Relaxed surfaces of FeN (F-43m)

Miller indices refer to the conventional cell with roughly a = 4.2 Å. A slab's termination, or an adsorbate's site, needn't be the most stable one. Unless it was free, the lattice is the bulk crystal's, which may come from another functional.

A (111) slab (16 Fe and 16 N atoms), relaxed in r2SCAN with the first 16 atoms held:
32
Lattice="5.4293 0 0 0 6.2907 0 0 0 22.4722" pbc="T T F"
Fe 1.785 0 9.634
Fe 4.5 1.573 9.634
Fe 1.785 3.145 9.634
Fe 4.5 4.718 9.634
N 5.401 0 10.275
N 2.687 1.573 10.275
N 5.401 3.145 10.275
N 2.687 4.718 10.275
Fe 5.392 0 12.198
Fe 2.677 1.573 12.198
Fe 5.392 3.145 12.198
Fe 2.677 4.718 12.198
N 3.579 0 12.838
N 0.865 1.573 12.838
N 3.579 3.145 12.838
N 0.865 4.718 12.838
Fe 3.688 0.066 7.322
Fe 0.973 1.507 7.322
Fe 3.688 3.211 7.322
Fe 0.973 4.652 7.322
N 4.589 1.636 7.674
N 1.874 3.082 7.674
N 4.589 4.782 7.674
N 1.874 6.227 7.674
Fe 0.845 1.591 14.736
Fe 3.56 3.127 14.736
Fe 0.845 4.736 14.736
Fe 3.56 6.273 14.736
N 1.73 0.042 15.172
N 4.445 1.53 15.172
N 1.73 3.188 15.172
N 4.445 4.676 15.172

A (110) slab (16 Fe and 16 N atoms), relaxed in r2SCAN:
32
Lattice="5.4293 0 0 1.785 5.1275 0 0 0 25.1487" pbc="T T F"
N 2.664 1.861 7.115
N 6.271 4.425 7.115
Fe 2.81 0.104 7.235
Fe 0.988 2.668 7.235
N 5.398 1.908 8.644
Fe 3.595 2.56 8.611
N 3.576 4.472 8.644
Fe 7.202 5.124 8.611
N 2.701 1.915 10.216
Fe 6.317 2.561 10.225
N 6.308 4.478 10.216
Fe 4.495 5.124 10.225
N 5.415 1.916 11.788
Fe 3.6 2.558 11.785
N 3.593 4.48 11.788
Fe 7.207 5.121 11.785
N 2.7 1.916 13.36
Fe 6.315 2.558 13.364
N 6.307 4.48 13.36
Fe 4.493 5.121 13.364
N 5.416 1.915 14.932
Fe 3.602 2.561 14.924
N 3.594 4.478 14.932
Fe 7.209 5.124 14.924
N 2.683 1.908 16.504
Fe 6.309 2.56 16.537
N 6.29 4.472 16.504
Fe 4.487 5.124 16.537
Fe 0.095 0.104 17.913
Fe 3.703 2.668 17.913
N 5.378 1.861 18.034
N 3.556 4.425 18.034

A (331) slab (40 Fe and 40 N atoms), relaxed in r2SCAN with the first 32 atoms held:
80
Lattice="6.2907 0 0 0 13.6437 0 0 0 23.5769" pbc="T T F"
Fe 1.573 5.372 10.131
Fe 4.718 5.372 10.131
Fe 0 12.194 10.131
Fe 3.145 12.194 10.131
N 0 6.448 10.386
N 3.145 6.448 10.386
N 1.573 13.27 10.386
N 4.718 13.27 10.386
Fe 0 2.856 11.151
Fe 3.145 2.856 11.151
Fe 1.573 9.678 11.151
Fe 4.718 9.678 11.151
N 1.573 3.933 11.406
N 4.718 3.933 11.406
N 0 10.754 11.406
N 3.145 10.754 11.406
Fe 1.573 0.34 12.171
Fe 4.718 0.34 12.171
Fe 0 7.162 12.171
Fe 3.145 7.162 12.171
N 0 1.417 12.426
N 3.145 1.417 12.426
N 1.573 8.239 12.426
N 4.718 8.239 12.426
Fe 1.573 4.647 13.191
Fe 4.718 4.647 13.191
Fe 0 11.468 13.191
Fe 3.145 11.468 13.191
N 0 5.723 13.446
N 3.145 5.723 13.446
N 1.573 12.545 13.446
N 4.718 12.545 13.446
Fe 1.494 6.259 7.234
Fe 4.639 6.259 7.234
Fe 0.079 13.081 7.234
Fe 3.224 13.081 7.234
N 1.596 0.318 7.318
N 4.741 0.318 7.318
N 3.122 7.14 7.318
N 6.267 7.14 7.318
N 1.482 4.702 8.276
N 4.627 4.702 8.276
N 0.091 11.524 8.276
N 3.236 11.524 8.276
Fe 3.053 3.704 8.371
Fe 6.199 3.704 8.371
Fe 1.665 10.526 8.371
Fe 4.81 10.526 8.371
Fe 1.574 1.057 9.062
Fe 4.719 1.057 9.062
Fe 3.144 7.879 9.062
Fe 6.29 7.879 9.062
N 3.14 2.1 9.361
N 6.286 2.1 9.361
N 1.578 8.922 9.361
N 4.723 8.922 9.361
Fe 0.018 2.075 14.239
Fe 3.163 2.075 14.239
Fe 1.555 8.897 14.239
Fe 4.7 8.897 14.239
N 1.587 3.171 14.475
N 4.732 3.171 14.475
N 3.131 9.993 14.475
N 6.276 9.993 14.475
Fe 3.107 6.457 15.225
Fe 6.252 6.457 15.225
Fe 1.611 13.279 15.225
Fe 4.757 13.279 15.225
N 3.139 0.557 15.357
N 6.285 0.557 15.357
N 1.579 7.379 15.357
N 4.724 7.379 15.357
Fe 1.582 4.179 16.053
Fe 4.728 4.179 16.053
Fe 3.136 11.001 16.053
Fe 6.281 11.001 16.053
N 3.117 4.972 16.402
N 6.262 4.972 16.402
N 1.601 11.794 16.402
N 4.746 11.794 16.402
